Relaxed crystal structures

ScCu2Al (Fm-3m), relaxed in r2SCAN+rVV10:
{"group": "Fm-3m", "cell": {"a": 6.14}, "sites": [["Sc", "4a", 0, 0, 0], ["Cu", "8c", 0.25, 0.25, 0.25], ["Al", "4b", 0.5, 0.5, 0.5]]}

ScAu2Al (Fm-3m), relaxed in r2SCAN+rVV10:
{"group": "Fm-3m", "cell": {"a": 6.524}, "sites": [["Sc", "4a", 0, 0, 0], ["Au", "8c", 0.25, 0.25, 0.25], ["Al", "4b", 0.5, 0.5, 0.5]]}

ScPd2Pb (Fm-3m), relaxed in r2SCAN+rVV10:
{"group": "Fm-3m", "cell": {"a": 6.607}, "sites": [["Sc", "4a", 0, 0, 0], ["Pd", "8c", 0.25, 0.25, 0.25], ["Pb", "4b", 0.5, 0.5, 0.5]]}

CaScAu2 (Fm-3m), relaxed in r2SCAN+rVV10:
{"group": "Fm-3m", "cell": {"a": 6.921}, "sites": [["Sc", "4a", 0, 0, 0], ["Au", "8c", 0.25, 0.25, 0.25], ["Ca", "4b", 0.5, 0.5, 0.5]]}

YbScAu2 (Fm-3m), relaxed in r2SCAN+rVV10:
{"group": "Fm-3m", "cell": {"a": 6.903}, "sites": [["Sc", "4a", 0, 0, 0], ["Au", "8c", 0.25, 0.25, 0.25], ["Yb", "4b", 0.5, 0.5, 0.5]]}

CaScPd2 (Fm-3m), relaxed in r2SCAN+rVV10:
{"group": "Fm-3m", "cell": {"a": 6.734}, "sites": [["Sc", "4a", 0, 0, 0], ["Pd", "8c", 0.25, 0.25, 0.25], ["Ca", "4b", 0.5, 0.5, 0.5]]}

ScAg2Al (Fm-3m), relaxed in r2SCAN+rVV10:
{"group": "Fm-3m", "cell": {"a": 6.534}, "sites": [["Sc", "4a", 0, 0, 0], ["Ag", "8c", 0.25, 0.25, 0.25], ["Al", "4b", 0.5, 0.5, 0.5]]}

LiScAu2 (Fm-3m), relaxed in r2SCAN+rVV10:
{"group": "Fm-3m", "cell": {"a": 6.498}, "sites": [["Sc", "4a", 0, 0, 0], ["Au", "8c", 0.25, 0.25, 0.25], ["Li", "4b", 0.5, 0.5, 0.5]]}

ScPd2Bi (Fm-3m), relaxed in r2SCAN:
{"group": "Fm-3m", "cell": {"a": 6.702}, "sites": [["Sc", "4a", 0, 0, 0], ["Pd", "8c", 0.25, 0.25, 0.25], ["Bi", "4b", 0.5, 0.5, 0.5]]}

ScPd2Tl (Fm-3m), relaxed in r2SCAN+rVV10:
{"group": "Fm-3m", "cell": {"a": 6.556}, "sites": [["Sc", "4a", 0, 0, 0], ["Pd", "8c", 0.25, 0.25, 0.25], ["Tl", "4b", 0.5, 0.5, 0.5]]}

YScAu2 (Fm-3m), relaxed in r2SCAN+rVV10:
{"group": "Fm-3m", "cell": {"a": 6.953}, "sites": [["Sc", "4a", 0, 0, 0], ["Au", "8c", 0.25, 0.25, 0.25], ["Y", "4b", 0.5, 0.5, 0.5]]}

ScMgAu2 (Fm-3m), relaxed in r2SCAN+rVV10:
{"group": "Fm-3m", "cell": {"a": 6.62}, "sites": [["Sc", "4a", 0, 0, 0], ["Au", "8c", 0.25, 0.25, 0.25], ["Mg", "4b", 0.5, 0.5, 0.5]]}

ScAu2Ga (Fm-3m), relaxed in r2SCAN:
{"group": "Fm-3m", "cell": {"a": 6.566}, "sites": [["Sc", "4a", 0, 0, 0], ["Au", "8c", 0.25, 0.25, 0.25], ["Ga", "4b", 0.5, 0.5, 0.5]]}

YScPd2 (Fm-3m), relaxed in r2SCAN+rVV10:
{"group": "Fm-3m", "cell": {"a": 6.777}, "sites": [["Sc", "4a", 0, 0, 0], ["Pd", "8c", 0.25, 0.25, 0.25], ["Y", "4b", 0.5, 0.5, 0.5]]}

ScAu2Sn (Fm-3m), relaxed in r2SCAN:
{"group": "Fm-3m", "cell": {"a": 6.795}, "sites": [["Sc", "4a", 0, 0, 0], ["Au", "8c", 0.25, 0.25, 0.25], ["Sn", "4b", 0.5, 0.5, 0.5]]}

ScPd2Hg (Fm-3m), relaxed in r2SCAN+rVV10:
{"group": "Fm-3m", "cell": {"a": 6.492}, "sites": [["Sc", "4a", 0, 0, 0], ["Pd", "8c", 0.25, 0.25, 0.25], ["Hg", "4b", 0.5, 0.5, 0.5]]}

ScAu2Ga (Fm-3m), relaxed in r2SCAN+rVV10:
{"group": "Fm-3m", "cell": {"a": 6.535}, "sites": [["Sc", "4a", 0, 0, 0], ["Au", "8c", 0.25, 0.25, 0.25], ["Ga", "4b", 0.5, 0.5, 0.5]]}
